Relaxed crystal structures

Ag2Al7 (P-31m), relaxed in r2SCAN:
{"group": "P-31m", "cell": {"a": 4.945, "c": 6.905}, "sites": [["Ag", "2c", "1/3", "2/3", 0], ["Al", "1a", 0, 0, 0], ["Al", "6k", 0.3338, 0, 0.3365]]}

PdCu3Al8 (Pm-3m), relaxed in r2SCAN:
{"group": "Pm-3m", "cell": {"a": 5.778}, "sites": [["Pd", "1a", 0, 0, 0], ["Cu", "3c", 0, 0.5, 0.5], ["Al", "8g", 0.2536, 0.2536, 0.2536]]}

RuRh3Al4 (Im-3m), relaxed in r2SCAN:
{"group": "Im-3m", "cell": {"a": 5.95}, "sites": [["Ru", "2a", 0, 0, 0], ["Rh", "6b", 0, 0.5, 0.5], ["Al", "8c", 0.25, 0.25, 0.25]]}

Rh4ZnAl3 (Im-3m), relaxed in r2SCAN:
{"group": "Im-3m", "cell": {"a": 5.954}, "sites": [["Zn", "2a", 0, 0, 0], ["Al", "6b", 0, 0.5, 0.5], ["Rh", "8c", 0.25, 0.25, 0.25]]}

RuRhAl2 (Fm-3m), relaxed in PBEsol:
{"group": "Fm-3m", "cell": {"a": 5.94}, "sites": [["Ru", "4a", 0, 0, 0], ["Rh", "4b", 0.5, 0.5, 0.5], ["Al", "8c", 0.25, 0.25, 0.25]]}

OsIr3Al4 (Im-3m), relaxed in PBEsol:
{"group": "Im-3m", "cell": {"a": 5.974}, "sites": [["Os", "2a", 0, 0, 0], ["Ir", "6b", 0, 0.5, 0.5], ["Al", "8c", 0.25, 0.25, 0.25]]}

OsIr7Al8 (Pm-3m), relaxed in PBEsol:
{"group": "Pm-3m", "cell": {"a": 5.974}, "sites": [["Os", "1a", 0, 0, 0], ["Ir", "1b", 0.5, 0.5, 0.5], ["Ir", "3c", 0, 0.5, 0.5], ["Ir", "3d", 0.5, 0, 0], ["Al", "8g", 0.2477, 0.2477, 0.2477]]}

OsIr3Al4 (R-3m), relaxed in r2SCAN:
{"group": "R-3m", "cell": {"a": 4.23, "c": 20.709}, "sites": [["Os", "3a", 0, 0, 0], ["Ir", "3b", 0, 0, 0.5], ["Ir", "6c", 0, 0, 0.249], ["Al", "6c", 0, 0, 0.1241], ["Al", "6c", 0, 0, 0.3741]]}

OsIr3Al4 (P4/mmm), relaxed in r2SCAN:
{"group": "P4/mmm", "cell": {"a": 5.98, "c": 2.996}, "sites": [["Os", "1a", 0, 0, 0], ["Ir", "1c", 0.5, 0.5, 0], ["Ir", "2f", 0, 0.5, 0], ["Al", "4k", 0.2455, 0.2455, 0.5]]}
